Relaxed point defects in PbBiCuO2S (P4/nmm)

Each is one defect in a periodic cell, named by the atoms that it adds and removes. Nearby atoms may have rearranged, and its site needn't be the most stable one. Unless it was free, the lattice is the bulk crystal's, which may come from another functional.

One interstitial Pb atom (Bi16Cu16O32Pb17S16, charge +2), loosely relaxed in r2SCAN+rVV10:
97
Lattice="7.7775 7.7775 0 -7.7775 7.7775 0 0 0 13.6116" pbc="T T T"
Pb -1.018 2.964 1.199
Pb 2.962 2.962 1.196
Pb -4.815 6.756 1.196
Pb -0.975 6.803 1.246
Pb 2.918 6.804 1.25
Pb -0.974 10.694 1.247
Pb 2.918 10.693 1.248
Pb -1.017 14.534 1.201
O 0.972 2.942 2.378
O -4.84 8.748 2.382
O 6.778 8.749 2.38
O 0.973 14.555 2.379
O -2.921 2.92 2.482
O -4.857 4.855 2.485
O -0.978 4.865 2.49
O 2.921 4.863 2.484
O -2.915 6.799 2.476
O 0.972 6.822 2.48
O 4.857 6.799 2.482
O -0.952 8.748 2.487
O 2.897 8.748 2.49
O -2.915 10.698 2.475
O 0.972 10.675 2.48
O -0.977 12.632 2.489
Bi 0.966 0.971 3.445
Bi 0.971 4.92 3.669
Bi -2.868 8.748 3.664
Bi 4.801 8.748 3.672
Bi 0.971 12.576 3.669
Bi -2.92 4.856 3.76
Bi 4.858 4.863 3.759
Bi 0.969 8.748 3.784
S -1.052 3.001 5.428
S -4.766 6.728 5.44
S -0.974 6.805 5.354
S 2.914 6.806 5.355
S -0.975 10.693 5.356
S 2.912 10.687 5.356
S -4.768 10.768 5.44
S -1.05 14.492 5.431
Cu 0.987 3.678 6.359
Cu -4.04 8.75 6.394
Cu 6.06 8.747 6.372
Cu 0.991 13.811 6.357
Pb -6.781 8.745 6.533
Cu 0.965 6.796 6.771
Cu -1.048 8.749 6.772
Cu 2.929 8.745 6.821
Cu 0.964 10.687 6.772
Cu -1.04 4.967 6.898
Cu 2.982 4.99 6.94
Cu -2.837 6.674 6.851
Cu 4.762 6.715 6.854
Cu -2.837 10.826 6.85
Cu 4.759 10.778 6.853
Cu -1.038 12.532 6.912
Cu 2.983 12.505 6.94
S 0.959 8.744 8.159
S -2.904 4.85 8.306
S 0.974 4.889 8.271
S -2.874 8.748 8.315
S 4.843 8.747 8.277
S -2.907 12.645 8.309
S 0.977 12.603 8.271
S -6.783 8.747 9.001
Bi -0.959 2.907 9.922
Bi -4.859 6.813 9.925
Bi -0.972 6.811 9.854
Bi 2.917 6.813 9.856
Bi -4.86 10.684 9.926
Bi -0.973 10.686 9.854
Bi 2.917 10.684 9.855
Bi -0.959 14.59 9.923
O -0.964 4.876 11.132
O 2.913 4.886 11.132
O -2.896 6.807 11.135
O 0.971 6.818 11.078
O 4.848 6.815 11.124
O -0.966 8.748 11.089
O 2.91 8.749 11.091
O -2.897 10.689 11.135
O 0.972 10.679 11.078
O 4.849 10.683 11.123
O -0.963 12.62 11.133
O 2.914 12.611 11.131
O 0.977 2.95 11.215
O -4.822 8.748 11.224
O 6.78 8.748 11.22
O 0.977 14.548 11.215
Pb -2.914 4.854 12.329
Pb 4.863 4.865 12.327
Pb 0.97 8.749 12.305
Pb 0.974 4.903 12.354
Pb -6.802 8.749 12.397
Pb -2.875 8.748 12.364
Pb 4.827 8.749 12.356
Pb 0.975 12.594 12.354

O in place of one Cu atom (Bi16Cu15O33Pb16S16, charge -1), loosely relaxed in r2SCAN+rVV10:
96
Lattice="7.7775 7.7775 0 -7.7775 7.7775 0 0 0 13.6116" pbc="T T T"
Pb 2.917 2.94 1.302
Pb -4.861 6.748 1.311
Pb -0.999 2.9 1.353
Pb -0.976 6.797 1.38
Pb 2.917 6.8 1.38
Pb -0.943 10.682 1.361
Pb 2.918 10.672 1.384
Pb -0.966 14.57 1.367
O -4.862 8.715 2.44
O 0.964 2.909 2.513
O -2.911 10.686 2.51
O -0.955 4.846 2.601
O 2.917 4.853 2.576
O -2.933 6.781 2.553
O 0.971 6.778 2.599
O 4.864 6.776 2.597
O -0.964 8.742 2.568
O 2.918 8.735 2.603
O 6.8 8.736 2.561
O 0.977 10.694 2.604
O 4.859 10.693 2.599
O -0.988 12.624 2.603
O 2.917 12.619 2.594
O 0.987 14.556 2.552
Bi 0.957 4.843 3.82
Bi -6.709 8.787 3.825
Bi -3.012 8.786 3.825
Bi -2.903 12.618 3.818
Bi -2.944 4.894 3.862
Bi 0.945 8.745 3.855
Bi 4.89 8.746 3.852
Bi 1 12.673 3.864
O -4.858 10.284 4.498
S -0.929 2.879 5.428
S -0.971 6.746 5.396
S -4.864 6.804 5.383
S 2.912 6.916 5.394
S -1.028 10.657 5.434
S 2.914 10.722 5.447
S -0.981 14.527 5.392
S 2.918 2.959 6.109
Cu -2.895 2.904 6.804
Cu -4.862 4.915 6.845
Cu 2.927 5.12 6.769
Cu -6.765 6.838 6.773
Cu -2.953 6.83 6.775
Cu 0.937 6.811 6.809
Cu 4.9 6.819 6.805
Cu -0.954 8.686 6.788
Cu 6.785 8.687 6.787
Cu 0.951 10.685 6.796
Cu -0.981 12.62 6.849
Cu -0.964 4.835 6.851
Cu 2.913 8.8 6.855
Cu 0.823 2.764 6.983
Cu -2.77 10.547 7.001
S -2.903 4.844 8.209
S 0.974 4.875 8.232
S 4.868 4.88 8.236
S 0.965 8.732 8.225
S 4.866 8.731 8.227
S 0.959 12.622 8.207
S -6.919 8.614 8.316
S -2.803 8.607 8.316
Bi -0.989 2.865 9.805
Bi -4.862 6.805 9.759
Bi -0.983 6.792 9.778
Bi 2.915 6.766 9.822
Bi -4.86 10.635 9.75
Bi -0.95 10.644 9.805
Bi 2.913 10.679 9.808
Bi -0.961 14.572 9.777
O 0.979 2.861 11.022
O 2.916 4.786 11.03
O -2.923 10.642 11.018
O -0.974 4.806 11.09
O -2.916 6.78 11.058
O 1.003 6.775 11.102
O 4.827 6.781 11.099
O -4.863 8.719 11.055
O -0.947 8.727 11.102
O 2.916 8.737 11.06
O 6.778 8.731 11.109
O 0.988 10.668 11.07
O 4.839 10.665 11.068
O -0.969 12.591 11.082
O 2.914 12.623 11.05
O 0.968 14.563 11.061
Pb -2.921 4.839 12.277
Pb 0.975 4.811 12.261
Pb -6.805 8.718 12.283
Pb -2.921 8.72 12.271
Pb 0.992 8.72 12.293
Pb 4.84 8.72 12.305
Pb -2.92 12.591 12.255
Pb 0.973 12.622 12.276

O in place of one Cu atom (Bi16Cu15O33Pb16S16, charge -3), loosely relaxed in r2SCAN+rVV10:
96
Lattice="7.7775 7.7775 0 -7.7775 7.7775 0 0 0 13.6116" pbc="T T T"
Pb 2.948 6.833 1.28
Pb -0.884 10.68 1.294
Pb 2.972 10.704 1.292
Pb -0.865 14.628 1.273
Pb -0.91 2.984 1.352
Pb -0.945 6.819 1.406
Pb -4.78 6.877 1.398
Pb -4.805 10.71 1.374
O 4.923 6.89 2.381
O -0.804 12.642 2.392
O -0.971 1.022 2.453
O -2.893 2.928 2.507
O -4.804 4.856 2.503
O 2.988 4.925 2.503
O -6.721 6.798 2.526
O 2.96 8.763 2.527
O -2.809 10.744 2.503
O 1.056 10.668 2.527
O 1.038 2.999 2.584
O -0.917 4.889 2.598
O -2.871 6.831 2.634
O 1.031 6.835 2.554
O -0.912 8.776 2.597
O -4.761 8.817 2.672
Bi 4.95 8.756 3.717
Bi 1.096 4.903 3.835
Bi 1.067 8.802 3.84
Bi -2.796 12.691 3.815
Bi 1.028 12.67 3.764
Bi 1.045 1.047 3.934
Bi -2.903 4.885 3.874
Bi -2.821 8.888 3.899
S 3.307 3.338 5.127
S -4.777 6.546 5.343
S -1.05 2.886 5.397
S 2.989 6.831 5.425
S -0.87 10.72 5.359
S 2.926 10.65 5.413
S -0.906 6.779 5.475
S -0.895 14.565 5.455
O -6.113 9.147 6.014
Cu -2.937 7.106 6.588
Cu -6.657 7.258 6.646
Cu -4.339 9.441 6.736
Cu -1.037 4.851 6.834
Cu 4.928 6.739 6.78
Cu 1.074 6.76 6.821
Cu 2.966 8.749 6.829
Cu -0.949 8.865 6.793
Cu 1.022 10.711 6.833
Cu 4.823 10.7 6.819
Cu -1.019 12.563 6.826
Cu 0.928 2.937 6.934
Cu 2.997 4.744 6.913
Cu 6.722 8.768 6.852
Cu -4.929 4.929 6.955
S -2.931 4.796 8.242
S 0.985 4.776 8.178
S -2.907 8.735 8.214
S 0.988 8.709 8.196
S 4.853 8.7 8.287
S 0.927 12.571 8.285
S -2.887 12.666 8.286
S 0.733 0.793 8.58
Bi -1.009 2.844 9.831
Bi -4.913 6.818 9.76
Bi -0.982 6.779 9.774
Bi 3.003 6.775 9.809
Bi -4.883 10.666 9.757
Bi -0.968 10.73 9.753
Bi 2.91 10.689 9.801
Bi -0.948 14.589 9.83
O -2.92 6.799 11.018
O 0.966 6.773 11.011
O -0.974 8.714 11.014
O -2.938 10.662 11.017
O 0.947 2.903 11.083
O 2.91 4.819 11.055
O -0.983 4.865 11.068
O -4.866 8.723 11.063
O 2.919 8.722 11.069
O 0.983 10.657 11.064
O 4.838 10.676 11.119
O -0.967 12.551 11.149
O 2.912 12.622 11.054
O 0.973 14.542 11.143
O 4.802 6.777 11.177
O 6.759 8.722 11.186
Pb -2.904 8.735 12.248
Pb -2.93 4.878 12.271
Pb 0.967 4.858 12.267
Pb -6.792 8.745 12.313
Pb 0.959 8.709 12.25
Pb -2.927 12.571 12.302
Pb 0.988 12.592 12.317
Pb 4.82 8.735 12.36

O in place of one Cu atom (Bi16Cu15O33Pb16S16, charge -2, atomic moments summing to 0.9 μB), loosely relaxed in r2SCAN+rVV10:
96
Lattice="7.7775 7.7775 0 -7.7775 7.7775 0 0 0 13.6116" pbc="T T T"
Pb -0.921 2.952 1.335
Pb 2.954 6.825 1.313
Pb -0.907 10.694 1.333
Pb 2.963 10.7 1.317
Pb -0.878 14.598 1.309
Pb -0.944 6.834 1.387
Pb -4.797 6.861 1.388
Pb -4.806 10.703 1.372
O -0.956 0.998 2.476
O -2.883 2.927 2.51
O 1.02 2.981 2.547
O -4.808 4.857 2.516
O 2.977 4.906 2.518
O 1.022 6.837 2.548
O 4.921 6.846 2.454
O 2.962 8.759 2.541
O -2.835 10.723 2.54
O 1.041 10.683 2.543
O -0.859 12.643 2.494
O -0.92 4.885 2.554
O -6.732 6.805 2.564
O -2.872 6.827 2.608
O -0.923 8.776 2.602
O -4.776 8.794 2.652
Bi 4.955 8.745 3.746
Bi -2.893 4.863 3.838
Bi 1.057 4.887 3.813
Bi 1.056 8.788 3.839
Bi -2.845 12.658 3.847
Bi 1.036 12.653 3.807
Bi -6.731 8.805 3.922
Bi -2.838 8.832 3.892
S 3.187 3.278 5.16
S -4.728 6.524 5.331
S -0.976 2.896 5.4
S -0.912 6.806 5.442
S 2.972 6.845 5.411
S 6.856 6.861 5.397
S -0.894 10.726 5.371
S 2.955 10.656 5.426
O -6.063 8.93 6.102
Cu -2.913 6.9 6.732
Cu -4.272 9.416 6.691
Cu -2.883 2.908 6.812
Cu -0.986 4.867 6.787
Cu 1.04 6.791 6.813
Cu 4.923 6.786 6.76
Cu -6.5 7.166 6.842
Cu 2.959 8.741 6.82
Cu -0.975 8.841 6.784
Cu 0.991 10.772 6.847
Cu -1.079 12.593 6.767
Cu 1.004 2.895 6.862
Cu 2.986 4.812 6.864
Cu 6.755 8.753 6.856
Cu 2.964 12.586 6.905
S 0.943 12.83 8.08
S -2.87 4.826 8.238
S 0.99 4.775 8.159
S -2.886 8.718 8.213
S 0.991 8.77 8.176
S 4.875 4.937 8.259
S 4.848 8.743 8.285
S 0.688 0.844 8.6
Bi -1.021 10.717 9.734
Bi -1.007 2.86 9.844
Bi 2.872 2.894 9.756
Bi -4.902 6.819 9.805
Bi -0.978 6.778 9.773
Bi 2.985 6.776 9.792
Bi 2.94 10.678 9.791
Bi 6.803 6.826 9.851
O 2.904 4.817 11.036
O -2.904 6.812 11.035
O 0.969 6.794 11.028
O -0.977 8.757 10.985
O 2.915 8.758 11.045
O -2.938 10.669 10.992
O 0.976 10.699 10.991
O 0.954 2.903 11.09
O -4.862 4.864 11.054
O -0.975 4.872 11.085
O -4.868 8.736 11.084
O 4.828 10.693 11.12
O -0.981 12.566 11.128
O 0.966 14.549 11.15
O 4.784 6.79 11.176
O 6.749 8.739 11.21
Pb -2.897 8.753 12.247
Pb 0.951 8.754 12.219
Pb -2.929 4.889 12.282
Pb 0.977 4.868 12.275
Pb -6.798 8.745 12.333
Pb -2.939 12.578 12.286
Pb 0.975 12.588 12.303
Pb 4.806 8.744 12.36

O in place of one Bi atom (Bi15Cu16O33Pb16S16, charge -3, atomic moments summing to 1.8 μB), loosely relaxed in r2SCAN+rVV10:
96
Lattice="7.7775 7.7775 0 -7.7775 7.7775 0 0 0 13.6116" pbc="T T T"
Pb -0.979 2.93 1.241
Pb 2.914 2.925 1.249
Pb -4.889 6.844 1.245
Pb 6.81 6.821 1.237
Pb -0.991 6.813 1.348
Pb 2.934 6.797 1.347
Pb -0.973 10.686 1.346
Pb 2.906 10.701 1.339
O 0.962 3.171 2.247
O -4.694 8.778 2.298
O 6.592 8.771 2.259
O 0.956 14.427 2.292
O -2.949 2.969 2.539
O -4.856 4.865 2.511
O -2.936 6.803 2.526
O 0.975 6.798 2.538
O 4.867 6.776 2.543
O -2.896 10.729 2.548
O -0.997 12.624 2.525
O -1.034 4.896 2.554
O 2.971 4.877 2.561
O -0.989 8.746 2.576
O 2.937 8.746 2.554
O 0.971 10.686 2.556
Bi 0.961 4.772 3.701
Bi -3.06 8.763 3.724
Bi 4.972 8.769 3.7
Bi 0.966 12.796 3.72
Bi -2.95 4.881 3.798
Bi 0.965 8.771 3.83
Bi -2.899 12.642 3.808
S -1.198 3.139 5.356
S -4.843 6.706 5.431
S -0.976 6.841 5.435
S 2.912 6.837 5.438
S -0.945 10.673 5.442
S 2.896 10.686 5.437
S -4.668 10.856 5.407
S -1.02 14.452 5.414
O 0.88 1.272 5.796
Cu -0.99 1.081 6.462
Cu 0.948 3.076 6.465
Cu -6.849 7.155 6.555
Cu -5.007 8.851 6.553
Cu -1.003 4.957 6.842
Cu 2.947 4.952 6.84
Cu -2.925 6.752 6.764
Cu 0.967 6.809 6.772
Cu 4.85 6.76 6.767
Cu -1.023 8.762 6.85
Cu 2.948 8.771 6.839
Cu -2.831 10.713 6.843
Cu 0.978 10.716 6.773
Cu 4.774 10.713 6.844
Cu -0.904 12.635 6.847
Cu 2.858 12.645 6.852
S 0.98 4.712 8.141
S 5.047 8.702 8.129
S -3.056 8.694 8.156
S 0.98 8.717 8.206
S -2.916 4.829 8.284
S -2.886 12.608 8.279
S 0.985 12.579 8.298
S -6.72 8.492 8.576
Bi -0.94 2.841 9.78
Bi -4.91 6.806 9.805
Bi -0.999 6.764 9.781
Bi 2.956 6.766 9.772
Bi -4.85 10.61 9.782
Bi -0.947 10.689 9.786
Bi 2.915 10.695 9.792
Bi -0.887 14.569 9.799
O -0.937 4.813 11.017
O 2.915 4.839 11.019
O 0.979 6.77 10.989
O -0.965 8.716 11.026
O 2.928 8.712 11.025
O 0.978 10.634 11.045
O 4.902 10.636 11.024
O -2.917 10.653 11.042
O 0.999 2.874 11.08
O -2.852 6.771 11.099
O 4.848 6.782 11.053
O -4.827 8.702 11.131
O 6.824 8.698 11.115
O 2.922 12.528 11.123
O -0.951 12.562 11.098
O 0.994 14.507 11.178
Pb 0.98 8.693 12.24
Pb -2.888 4.81 12.274
Pb 0.987 4.843 12.258
Pb -6.791 8.727 12.328
Pb -2.876 8.719 12.307
Pb 4.854 8.714 12.285
Pb -2.918 12.606 12.271
Pb 0.982 12.558 12.343

O in place of one Bi atom (Bi15Cu16O33Pb16S16, charge -5), loosely relaxed in r2SCAN+rVV10:
96
Lattice="7.7775 7.7775 0 -7.7775 7.7775 0 0 0 13.6116" pbc="T T T"
Pb -4.774 10.724 1.044
Pb -1.282 2.969 1.158
Pb -4.844 6.557 1.207
O 0.804 3.654 1.394
Pb 2.824 6.786 1.426
O -3.92 8.613 1.369
Pb -0.963 10.627 1.428
Pb -0.834 14.702 1.372
Pb -1.135 6.722 1.468
Pb 2.806 10.566 1.492
O 6.666 8.884 2.385
O -6.67 6.739 2.463
O 0.853 6.879 2.494
O -2.871 10.865 2.537
O -1.22 4.744 2.604
O 2.976 4.927 2.632
O 4.929 6.782 2.551
O -0.909 12.676 2.582
O -3.111 6.626 2.701
O 2.915 8.647 2.697
O -1.147 8.705 2.666
O 0.897 10.582 2.689
O 4.706 10.645 2.701
O 2.853 12.483 2.674
O -5.485 9.961 2.973
Bi 1.176 3.969 3.524
Bi -3.483 8.887 3.482
Bi 4.906 4.918 3.821
Bi 4.965 8.718 3.803
Bi 0.969 12.786 3.847
Bi -2.965 4.8 3.93
Bi 0.777 8.583 3.885
S -1.006 2.836 5.499
S -1.01 6.743 5.491
S -4.935 6.815 5.494
S 2.91 6.795 5.497
S -1.005 10.683 5.497
S -0.983 14.548 5.5
S 2.875 10.668 5.577
S 2.989 3.021 5.738
Cu 0.94 2.64 6.666
Cu 0.939 6.701 6.744
Cu -2.974 6.809 6.747
Cu -0.89 4.754 6.805
Cu 4.84 6.78 6.832
Cu -6.825 6.87 6.831
Cu -4.848 8.714 6.827
Cu -1.049 8.692 6.773
Cu 2.902 8.694 6.847
Cu 6.794 8.681 6.848
Cu 0.914 10.685 6.833
Cu 4.837 10.65 6.848
Cu -0.96 12.605 6.847
Cu 2.882 4.959 6.948
Cu -2.814 10.66 6.936
Cu 2.869 12.647 6.852
S 0.939 8.731 8.246
S 0.959 0.979 8.347
S -2.911 4.87 8.257
S 0.94 4.873 8.338
S 4.904 4.91 8.345
S -2.941 8.727 8.316
S 4.889 8.736 8.311
S 0.955 12.672 8.307
Bi -0.956 6.789 9.734
Bi -0.959 2.915 9.838
Bi 2.928 2.941 9.834
Bi -4.865 6.827 9.816
Bi 2.906 6.8 9.787
Bi 6.817 6.816 9.81
Bi -0.959 10.697 9.78
Bi 2.914 10.691 9.793
O -2.932 6.793 11.046
O 0.963 6.834 11.015
O -0.935 8.754 10.999
O -0.965 0.993 11.147
O 0.981 2.933 11.12
O -0.992 4.863 11.079
O 2.937 4.886 11.095
O -6.789 6.819 11.132
O 4.866 6.823 11.066
O -4.859 8.772 11.104
O 2.896 8.751 11.069
O -2.899 10.735 11.059
O 0.974 10.685 11.064
O 4.836 10.681 11.072
O -0.946 12.647 11.077
O 2.894 12.627 11.062
Pb 0.986 0.991 12.344
Pb -2.934 4.87 12.286
Pb 0.955 4.907 12.34
Pb 4.888 4.889 12.311
Pb -2.866 8.744 12.305
Pb 0.943 8.729 12.272
Pb 4.829 8.74 12.315
Pb 0.966 12.62 12.313

O in place of one Bi atom (Bi15Cu16O33Pb16S16, charge -2, atomic moments summing to 0.9 μB), loosely relaxed in r2SCAN+rVV10:
96
Lattice="7.7775 7.7775 0 -7.7775 7.7775 0 0 0 13.6116" pbc="T T T"
Pb -0.983 2.922 1.235
Pb 2.92 2.92 1.245
Pb -4.885 6.835 1.233
Pb 6.815 6.824 1.243
Pb -0.996 6.798 1.342
Pb -0.973 10.687 1.348
Pb 2.909 10.695 1.331
Pb 2.933 6.788 1.35
O 0.965 3.17 2.237
O -4.678 8.769 2.29
O 6.594 8.768 2.272
O 0.965 14.416 2.285
O -2.951 2.961 2.546
O -4.845 4.859 2.514
O -2.934 6.788 2.534
O 0.97 6.781 2.534
O 4.864 6.773 2.549
O -1 12.627 2.529
O -1.039 4.882 2.557
O 2.974 4.869 2.568
O -0.993 8.737 2.567
O 2.934 8.74 2.552
O -2.895 10.726 2.557
O 0.973 10.684 2.553
Bi 0.96 4.77 3.687
Bi -3.051 8.752 3.717
Bi 4.965 8.762 3.696
Bi 0.971 12.791 3.715
Bi -2.955 4.878 3.791
Bi 0.962 8.762 3.809
Bi -2.891 12.644 3.793
S -1.195 3.128 5.414
S -4.837 6.703 5.42
S -0.975 6.827 5.435
S 2.916 6.821 5.438
S -0.936 10.672 5.449
S 2.883 10.675 5.443
S -4.665 10.853 5.449
S -1.004 14.457 5.431
O 0.901 1.284 5.78
Cu -0.926 1.071 6.457
Cu 0.958 3.095 6.466
Cu -6.815 7.11 6.563
Cu -5.043 8.867 6.562
Cu -1.016 4.97 6.85
Cu 2.947 4.958 6.846
Cu -2.926 6.757 6.762
Cu 4.851 6.762 6.768
Cu 0.971 6.858 6.755
Cu -2.803 10.746 6.843
Cu 0.979 10.683 6.774
Cu 4.744 10.746 6.844
Cu -0.896 12.633 6.849
Cu 2.844 12.647 6.849
Cu -1.032 8.751 6.856
Cu 2.957 8.752 6.853
S 0.976 4.741 8.128
S -3.071 8.71 8.12
S 5.054 8.718 8.087
S 0.974 8.718 8.198
S -2.933 4.847 8.282
S -2.886 12.627 8.276
S 0.983 12.569 8.287
S -6.718 8.503 8.561
Bi -0.94 2.844 9.785
Bi -4.909 6.809 9.814
Bi -1.002 6.764 9.795
Bi 2.95 6.763 9.787
Bi -4.855 10.612 9.793
Bi -0.951 10.691 9.799
Bi 2.91 10.699 9.802
Bi -0.89 14.568 9.804
O -0.942 4.812 11.014
O 2.91 4.841 11.025
O 0.973 6.769 10.995
O 4.85 6.788 11.048
O -0.969 8.717 11.025
O 2.923 8.713 11.027
O 0.972 10.637 11.048
O 4.898 10.638 11.017
O -2.918 10.655 11.043
O 0.992 2.877 11.078
O -2.859 6.771 11.1
O -4.828 8.709 11.13
O 6.821 8.706 11.106
O 2.918 12.533 11.12
O -0.948 12.572 11.089
O 0.992 14.51 11.173
Pb 0.976 8.696 12.245
Pb -2.892 4.809 12.281
Pb 0.98 4.841 12.266
Pb -6.794 8.728 12.327
Pb -2.878 8.72 12.31
Pb 4.853 8.718 12.287
Pb -2.917 12.611 12.266
Pb 0.981 12.561 12.348

O in place of one Bi atom (Bi15Cu16O33Pb16S16, charge -4, atomic moments summing to 0.9 μB), loosely relaxed in r2SCAN+rVV10:
96
Lattice="7.7775 7.7775 0 -7.7775 7.7775 0 0 0 13.6116" pbc="T T T"
Pb -1.004 2.948 1.225
Pb 2.933 2.934 1.249
Pb 6.816 6.84 1.235
Pb -4.907 6.861 1.243
Pb -0.938 10.674 1.32
Pb 2.872 10.689 1.314
Pb -0.977 6.775 1.355
Pb 2.921 6.76 1.362
O 0.956 3.181 2.206
O -4.697 8.799 2.31
O 6.581 8.799 2.256
O 0.948 14.492 2.327
O -2.943 6.811 2.486
O 4.873 6.781 2.514
O 2.917 8.726 2.537
O -2.846 10.717 2.52
O 4.777 10.746 2.509
O -0.954 12.625 2.474
O 2.872 12.649 2.458
O 2.99 4.85 2.582
O -1.058 4.873 2.576
O 0.974 6.747 2.568
O -0.962 8.723 2.552
O 0.97 10.663 2.566
Bi 0.955 4.699 3.738
Bi -3.035 8.76 3.705
Bi 4.957 8.772 3.696
Bi 0.956 12.823 3.72
Bi -2.991 4.859 3.795
Bi 0.968 8.751 3.826
Bi -2.865 12.626 3.809
S -1.298 3.154 5.235
S -4.577 10.922 5.305
S -0.993 6.843 5.436
S -0.924 10.663 5.437
S 2.876 10.676 5.431
S -0.982 14.473 5.422
S -4.885 6.72 5.456
S 2.921 6.825 5.452
O 0.903 1.524 5.871
Cu -4.97 8.943 6.372
Cu -0.941 1.216 6.461
Cu -6.858 7.304 6.559
Cu 0.999 3.151 6.828
Cu -0.995 4.898 6.767
Cu 2.943 4.912 6.838
Cu -2.934 6.731 6.755
Cu 4.867 6.742 6.756
Cu 0.955 6.806 6.754
Cu 2.963 8.759 6.84
Cu -2.835 10.683 6.838
Cu 0.977 10.711 6.786
Cu 4.776 10.705 6.837
Cu -1.028 8.752 6.855
Cu -0.91 12.638 6.85
Cu 2.858 12.638 6.853
S 5.078 8.699 8.115
S 0.963 4.826 8.21
S -3.072 8.693 8.151
S 0.987 8.715 8.209
S -2.904 4.816 8.274
S 0.989 12.522 8.342
S -2.883 12.587 8.278
S -6.752 8.45 8.619
Bi -0.952 2.831 9.778
Bi -4.93 6.794 9.789
Bi -1.01 6.756 9.785
Bi 2.965 6.756 9.78
Bi -4.84 10.591 9.775
Bi -0.937 10.68 9.789
Bi 2.897 10.691 9.793
Bi -0.877 14.569 9.79
O -0.945 4.812 11.028
O 2.925 4.83 11.021
O 0.985 6.76 10.987
O -0.962 8.696 11.04
O 2.927 8.699 11.035
O -2.924 10.634 11.047
O 4.903 10.63 11.034
O 0.998 2.868 11.069
O -2.857 6.759 11.101
O 4.847 6.773 11.07
O -4.829 8.686 11.127
O 6.815 8.689 11.122
O 0.978 10.611 11.066
O -0.948 12.533 11.11
O 2.914 12.51 11.132
O 0.99 14.491 11.191
Pb -2.896 4.803 12.282
Pb 0.988 4.83 12.252
Pb -6.793 8.725 12.319
Pb -2.879 8.702 12.31
Pb 0.983 8.671 12.256
Pb 4.849 8.707 12.294
Pb -2.912 12.594 12.273
Pb 0.978 12.547 12.357

O in place of one Pb atom (Bi16Cu16O33Pb15S16, charge -2), loosely relaxed in r2SCAN+rVV10:
96
Lattice="7.7775 7.7775 0 -7.7775 7.7775 0 0 0 13.6116" pbc="T T T"
Pb -0.944 2.905 1.282
Pb -4.878 6.823 1.318
Pb -0.96 6.807 1.332
Pb 2.908 6.795 1.327
Pb -4.876 10.677 1.314
Pb -0.959 10.698 1.336
Pb 2.906 10.707 1.328
Pb -0.941 14.59 1.289
O -0.964 0.974 2.532
O 2.913 4.851 2.547
O -2.92 6.808 2.528
O 4.858 6.806 2.53
O 2.915 8.75 2.546
O -2.921 10.693 2.529
O 4.861 10.692 2.525
O 0.976 2.913 2.551
O -4.862 4.871 2.55
O -0.961 4.871 2.562
O -6.798 6.807 2.561
O 0.979 6.806 2.566
O -4.863 8.752 2.556
O -0.958 8.751 2.562
O 0.98 10.694 2.568
O -0.961 12.626 2.573
Bi 0.97 0.974 3.82
Bi -2.91 4.859 3.794
Bi 0.971 4.854 3.823
Bi 4.864 4.864 3.797
Bi -2.913 8.752 3.812
Bi 0.989 8.751 3.833
Bi 4.87 8.752 3.792
Bi 0.974 12.646 3.829
S -0.955 2.898 5.375
S -4.841 6.811 5.385
S -0.966 6.799 5.355
S 2.94 6.798 5.392
S -4.849 10.68 5.382
S -0.969 10.693 5.354
S 2.95 10.689 5.388
S -0.955 14.596 5.377
Cu -0.956 0.971 6.817
Cu -2.877 2.909 6.815
Cu 0.992 2.921 6.797
Cu 2.932 4.838 6.83
Cu -4.827 4.872 6.826
Cu -0.974 4.858 6.793
Cu -6.781 6.792 6.79
Cu -2.89 6.795 6.784
Cu 0.984 6.813 6.772
Cu 4.893 6.812 6.806
Cu -4.824 8.75 6.831
Cu 2.947 8.747 6.838
Cu -0.923 8.751 6.776
Cu -2.899 10.705 6.782
Cu 0.992 10.673 6.764
Cu -0.982 12.636 6.793
S -2.851 8.75 8.149
S 0.97 12.606 8.134
S -2.889 4.856 8.176
S 0.962 4.874 8.152
S -6.772 8.744 8.18
S 0.983 8.745 8.167
S 4.887 8.747 8.19
S -2.901 12.637 8.171
Bi -1.001 6.803 9.79
Bi 2.954 6.799 9.798
Bi -1.004 10.706 9.788
Bi 2.957 10.707 9.8
Bi -0.894 14.554 9.833
Bi -0.885 2.951 9.859
Bi -4.912 6.882 9.86
Bi -4.926 10.616 9.88
O -0.919 0.958 10.985
O 0.979 3.046 11.009
O 0.963 6.784 11.02
O -4.783 8.743 11.038
O -0.978 8.755 11.028
O 2.85 8.753 10.96
O 0.963 10.727 11.015
O 0.984 14.437 10.952
O -4.808 4.834 11.087
O -1.002 4.872 11.068
O 2.956 4.887 11.088
O -2.895 6.791 11.086
O 4.866 6.853 11.104
O 4.887 10.646 11.117
O -2.904 10.713 11.085
O -1.011 12.634 11.063
Pb 0.963 8.758 12.218
Pb -2.914 4.846 12.303
Pb 0.985 4.84 12.273
Pb 4.859 4.884 12.295
Pb -2.956 8.751 12.277
Pb 0.982 12.682 12.26
Pb 4.772 8.742 12.416
O -0.699 0.844 12.462
